Relaxed structures from a DFT study of CCO adsorbed on Ir(211)

They can include metastable forms and reference structures, such as a clean host or a free molecule. Learned potentials proposed many of the starting structures, and made any amorphous part.

A slab (C2Ir72O), relaxed in rev-vdW-DF2 with the first 36 atoms held:
75
Lattice="10.5678 0 0 -2.1136 10.3543 0 0 0 25" pbc="T T F"
Ir 9.511 0.863 6
Ir 7.397 2.589 6
Ir 5.284 4.314 6
Ir 3.17 6.04 6
Ir 1.057 7.766 6
Ir -1.057 9.492 6
Ir 3.523 0 6.788
Ir 1.409 1.726 6.788
Ir -0.705 3.451 6.788
Ir 7.75 5.177 6.788
Ir 5.636 6.903 6.788
Ir 3.523 8.629 6.788
Ir 5.988 0.863 7.575
Ir 3.875 2.589 7.575
Ir 1.761 4.314 7.575
Ir -0.352 6.04 7.575
Ir 8.102 7.766 7.575
Ir 5.988 9.492 7.575
Ir 0 0 8.363
Ir 8.454 1.726 8.363
Ir 6.341 3.451 8.363
Ir 4.227 5.177 8.363
Ir 2.114 6.903 8.363
Ir 0 8.629 8.363
Ir 2.466 0.863 9.151
Ir 0.352 2.589 9.151
Ir 8.806 4.314 9.151
Ir 6.693 6.04 9.151
Ir 4.579 7.766 9.151
Ir 2.466 9.492 9.151
Ir 7.045 0 9.938
Ir 4.932 1.726 9.938
Ir 2.818 3.451 9.938
Ir 0.705 5.177 9.938
Ir -1.409 6.903 9.938
Ir 7.045 8.629 9.938
Ir 9.496 0.844 10.72
Ir 7.382 2.573 10.715
Ir 5.273 4.301 10.72
Ir 3.155 6.021 10.719
Ir 1.04 7.746 10.72
Ir -1.07 9.473 10.719
Ir 9.846 3.425 11.45
Ir 3.5 8.604 11.448
Ir 1.399 1.697 11.477
Ir 7.729 5.155 11.454
Ir 5.615 6.878 11.455
Ir 1.385 10.338 11.472
Ir 5.98 0.865 12.245
Ir 3.888 2.598 12.24
Ir 1.768 4.313 12.261
Ir -0.345 6.042 12.262
Ir 8.101 7.772 12.255
Ir 5.994 9.498 12.258
Ir 0.003 0.005 13.149
Ir 8.445 1.725 13.136
Ir 6.332 3.447 13.147
Ir 2.115 6.896 13.139
Ir 4.224 5.17 13.154
Ir 0.002 8.632 13.155
Ir 0.296 2.597 13.768
Ir 8.786 4.303 13.775
Ir 6.681 6.029 13.776
Ir 4.573 7.756 13.779
Ir 2.476 9.434 13.762
Ir 2.418 0.803 13.861
Ir 0.616 5.128 14.504
Ir 9.095 6.834 14.498
Ir 6.986 8.556 14.501
Ir 4.875 10.284 14.498
Ir 4.965 1.64 14.561
Ir 2.741 3.476 14.57
C 3.222 1.686 15.523
C 2.698 2.569 16.492
O 2.373 2.831 17.601

A slab (C2Ir72O), relaxed in rev-vdW-DF2 with the first 36 atoms held:
75
Lattice="10.5678 0 0 -2.1136 10.3543 0 0 0 25" pbc="T T F"
Ir 9.511 0.863 6
Ir 7.397 2.589 6
Ir 5.284 4.314 6
Ir 3.17 6.04 6
Ir 1.057 7.766 6
Ir -1.057 9.492 6
Ir 3.523 0 6.788
Ir 1.409 1.726 6.788
Ir -0.705 3.451 6.788
Ir 7.75 5.177 6.788
Ir 5.636 6.903 6.788
Ir 3.523 8.629 6.788
Ir 5.988 0.863 7.575
Ir 3.875 2.589 7.575
Ir 1.761 4.314 7.575
Ir -0.352 6.04 7.575
Ir 8.102 7.766 7.575
Ir 5.988 9.492 7.575
Ir 0 0 8.363
Ir 8.454 1.726 8.363
Ir 6.341 3.451 8.363
Ir 4.227 5.177 8.363
Ir 2.114 6.903 8.363
Ir 0 8.629 8.363
Ir 2.466 0.863 9.151
Ir 0.352 2.589 9.151
Ir 8.806 4.314 9.151
Ir 6.693 6.04 9.151
Ir 4.579 7.766 9.151
Ir 2.466 9.492 9.151
Ir 7.045 0 9.938
Ir 4.932 1.726 9.938
Ir 2.818 3.451 9.938
Ir 0.705 5.177 9.938
Ir -1.409 6.903 9.938
Ir 7.045 8.629 9.938
Ir 9.499 0.842 10.716
Ir 7.389 2.568 10.701
Ir 5.271 4.301 10.707
Ir 3.142 6.032 10.687
Ir 1.035 7.754 10.713
Ir -1.064 9.486 10.705
Ir 1.389 1.702 11.461
Ir 9.848 3.426 11.455
Ir 7.726 5.152 11.472
Ir 5.622 6.873 11.466
Ir 3.499 8.606 11.452
Ir 1.39 10.33 11.458
Ir 8.11 7.775 12.249
Ir 5.998 0.88 12.256
Ir 3.873 2.579 12.253
Ir 1.778 4.312 12.262
Ir -0.348 6.049 12.259
Ir 5.997 9.493 12.254
Ir 8.446 1.732 13.127
Ir 4.191 5.213 13.13
Ir 2.112 6.91 13.129
Ir -0.006 8.626 13.14
Ir 10.562 0.002 13.152
Ir 6.358 3.421 13.202
Ir 2.437 0.846 13.787
Ir 0.331 2.572 13.782
Ir 8.851 4.291 13.792
Ir 4.555 7.799 13.786
Ir 2.454 9.466 13.775
Ir 6.667 6.029 13.918
Ir 4.86 1.597 14.516
Ir 2.818 3.391 14.538
Ir 0.664 5.113 14.502
Ir 9.101 6.819 14.498
Ir 6.981 8.562 14.5
Ir 4.873 10.292 14.5
C 5.447 4.561 14.612
C 4.547 3.989 15.649
O 4.54 4.055 16.854

A slab (C2Ir72O), relaxed in rev-vdW-DF2 with the first 36 atoms held:
75
Lattice="10.5678 0 0 -2.1136 10.3543 0 0 0 25" pbc="T T F"
Ir 9.511 0.863 6
Ir 7.397 2.589 6
Ir 5.284 4.314 6
Ir 3.17 6.04 6
Ir 1.057 7.766 6
Ir -1.057 9.492 6
Ir 3.523 0 6.788
Ir 1.409 1.726 6.788
Ir -0.705 3.451 6.788
Ir 7.75 5.177 6.788
Ir 5.636 6.903 6.788
Ir 3.523 8.629 6.788
Ir 5.988 0.863 7.575
Ir 3.875 2.589 7.575
Ir 1.761 4.314 7.575
Ir -0.352 6.04 7.575
Ir 8.102 7.766 7.575
Ir 5.988 9.492 7.575
Ir 0 0 8.363
Ir 8.454 1.726 8.363
Ir 6.341 3.451 8.363
Ir 4.227 5.177 8.363
Ir 2.114 6.903 8.363
Ir 0 8.629 8.363
Ir 2.466 0.863 9.151
Ir 0.352 2.589 9.151
Ir 8.806 4.314 9.151
Ir 6.693 6.04 9.151
Ir 4.579 7.766 9.151
Ir 2.466 9.492 9.151
Ir 7.045 0 9.938
Ir 4.932 1.726 9.938
Ir 2.818 3.451 9.938
Ir 0.705 5.177 9.938
Ir -1.409 6.903 9.938
Ir 7.045 8.629 9.938
Ir 9.493 0.846 10.716
Ir 7.394 2.58 10.705
Ir 5.276 4.291 10.713
Ir 3.168 6.011 10.687
Ir 1.047 7.75 10.708
Ir -1.076 9.479 10.7
Ir 1.387 1.705 11.455
Ir 9.843 3.427 11.461
Ir 7.73 5.154 11.458
Ir 5.618 6.875 11.452
Ir 3.495 8.608 11.466
Ir 1.389 10.326 11.471
Ir 5.996 0.873 12.249
Ir 3.882 2.594 12.259
Ir 1.756 4.33 12.262
Ir -0.361 6.036 12.253
Ir 8.117 7.778 12.256
Ir 5.987 9.5 12.254
Ir 6.339 3.445 13.14
Ir 4.234 5.177 13.129
Ir 2.155 6.874 13.131
Ir -2.107 10.347 13.127
Ir 8.456 1.72 13.151
Ir -0.034 8.639 13.201
Ir 2.433 0.901 13.792
Ir 0.34 2.563 13.782
Ir 8.795 4.282 13.787
Ir 6.669 6.022 13.775
Ir 4.616 7.748 13.786
Ir 2.459 9.463 13.918
Ir 4.86 1.652 14.497
Ir 2.763 3.398 14.502
Ir 0.644 5.163 14.538
Ir 9.047 6.806 14.516
Ir 6.995 8.557 14.5
Ir 4.879 10.277 14.5
C 1.263 7.975 14.611
C 0.882 6.98 15.648
O 0.947 6.987 16.853

A slab (C2Ir72O), relaxed in rev-vdW-DF2 with the first 36 atoms held:
75
Lattice="10.5678 0 0 -2.1136 10.3543 0 0 0 25" pbc="T T F"
Ir 9.511 0.863 6
Ir 7.397 2.589 6
Ir 5.284 4.314 6
Ir 3.17 6.04 6
Ir 1.057 7.766 6
Ir -1.057 9.492 6
Ir 3.523 0 6.788
Ir 1.409 1.726 6.788
Ir -0.705 3.451 6.788
Ir 7.75 5.177 6.788
Ir 5.636 6.903 6.788
Ir 3.523 8.629 6.788
Ir 5.988 0.863 7.575
Ir 3.875 2.589 7.575
Ir 1.761 4.314 7.575
Ir -0.352 6.04 7.575
Ir 8.102 7.766 7.575
Ir 5.988 9.492 7.575
Ir 0 0 8.363
Ir 8.454 1.726 8.363
Ir 6.341 3.451 8.363
Ir 4.227 5.177 8.363
Ir 2.114 6.903 8.363
Ir 0 8.629 8.363
Ir 2.466 0.863 9.151
Ir 0.352 2.589 9.151
Ir 8.806 4.314 9.151
Ir 6.693 6.04 9.151
Ir 4.579 7.766 9.151
Ir 2.466 9.492 9.151
Ir 7.045 0 9.938
Ir 4.932 1.726 9.938
Ir 2.818 3.451 9.938
Ir 0.705 5.177 9.938
Ir -1.409 6.903 9.938
Ir 7.045 8.629 9.938
Ir 9.5 0.841 10.718
Ir 7.39 2.565 10.703
Ir 5.274 4.303 10.696
Ir 3.149 6.028 10.703
Ir 1.038 7.751 10.718
Ir -1.064 9.483 10.707
Ir 1.387 1.7 11.461
Ir 9.847 3.426 11.458
Ir 7.719 5.152 11.482
Ir 5.617 6.868 11.482
Ir 3.501 8.607 11.458
Ir 1.389 10.328 11.462
Ir 3.864 2.575 12.213
Ir 8.112 7.778 12.245
Ir 5.99 0.865 12.255
Ir 1.763 4.317 12.255
Ir -0.35 6.05 12.259
Ir 5.998 9.496 12.259
Ir 8.449 1.731 13.13
Ir 6.348 3.448 13.128
Ir 4.222 5.184 13.128
Ir 2.12 6.899 13.13
Ir 0.002 0.003 13.152
Ir 0.002 8.631 13.152
Ir 2.459 0.854 13.79
Ir 0.344 2.576 13.781
Ir 8.831 4.301 13.792
Ir 4.561 7.787 13.792
Ir 2.455 9.48 13.781
Ir 6.674 6.016 13.935
Ir 4.893 1.702 14.516
Ir 2.803 3.408 14.516
Ir 0.66 5.105 14.5
Ir 9.114 6.828 14.503
Ir 6.981 8.57 14.503
Ir 4.87 10.297 14.5
C 4.939 3.891 14.689
C 5.734 4.864 15.491
O 5.89 5.054 16.66

A slab (C2Ir72O), relaxed in rev-vdW-DF2 with the first 36 atoms held:
75
Lattice="10.5678 0 0 -2.1136 10.3543 0 0 0 25" pbc="T T F"
Ir 9.511 0.863 6
Ir 7.397 2.589 6
Ir 5.284 4.314 6
Ir 3.17 6.04 6
Ir 1.057 7.766 6
Ir -1.057 9.492 6
Ir 3.523 0 6.788
Ir 1.409 1.726 6.788
Ir -0.705 3.451 6.788
Ir 7.75 5.177 6.788
Ir 5.636 6.903 6.788
Ir 3.523 8.629 6.788
Ir 5.988 0.863 7.575
Ir 3.875 2.589 7.575
Ir 1.761 4.314 7.575
Ir -0.352 6.04 7.575
Ir 8.102 7.766 7.575
Ir 5.988 9.492 7.575
Ir 0 0 8.363
Ir 8.454 1.726 8.363
Ir 6.341 3.451 8.363
Ir 4.227 5.177 8.363
Ir 2.114 6.903 8.363
Ir 0 8.629 8.363
Ir 2.466 0.863 9.151
Ir 0.352 2.589 9.151
Ir 8.806 4.314 9.151
Ir 6.693 6.04 9.151
Ir 4.579 7.766 9.151
Ir 2.466 9.492 9.151
Ir 7.045 0 9.938
Ir 4.932 1.726 9.938
Ir 2.818 3.451 9.938
Ir 0.705 5.177 9.938
Ir -1.409 6.903 9.938
Ir 7.045 8.629 9.938
Ir 9.497 0.845 10.718
Ir 7.383 2.57 10.72
Ir 5.269 4.296 10.719
Ir 3.155 6.022 10.72
Ir 1.042 7.748 10.718
Ir -1.067 9.479 10.719
Ir 9.843 3.43 11.448
Ir 3.506 8.604 11.448
Ir 1.388 1.701 11.457
Ir 7.721 5.159 11.473
Ir 5.624 6.871 11.473
Ir 1.389 10.328 11.457
Ir 8.114 7.78 12.242
Ir 5.994 0.869 12.257
Ir 3.879 2.593 12.257
Ir 1.766 4.321 12.257
Ir -0.36 6.05 12.257
Ir 5.999 9.486 12.257
Ir 8.456 1.721 13.143
Ir 6.343 3.453 13.149
Ir 4.228 5.18 13.149
Ir 2.108 6.903 13.143
Ir -0.006 8.623 13.152
Ir 8.45 10.347 13.152
Ir 2.457 0.852 13.778
Ir 0.346 2.576 13.778
Ir 8.819 4.264 13.766
Ir 6.659 5.997 13.843
Ir 4.528 7.768 13.765
Ir 2.455 9.482 13.778
Ir 4.874 1.653 14.5
Ir 2.759 3.38 14.5
Ir 0.654 5.105 14.498
Ir 4.871 10.291 14.498
Ir 9.172 6.824 14.554
Ir 6.965 8.626 14.555
C 7.417 6.926 15.588
C 7.129 6.564 16.842
O 6.882 6.253 17.934
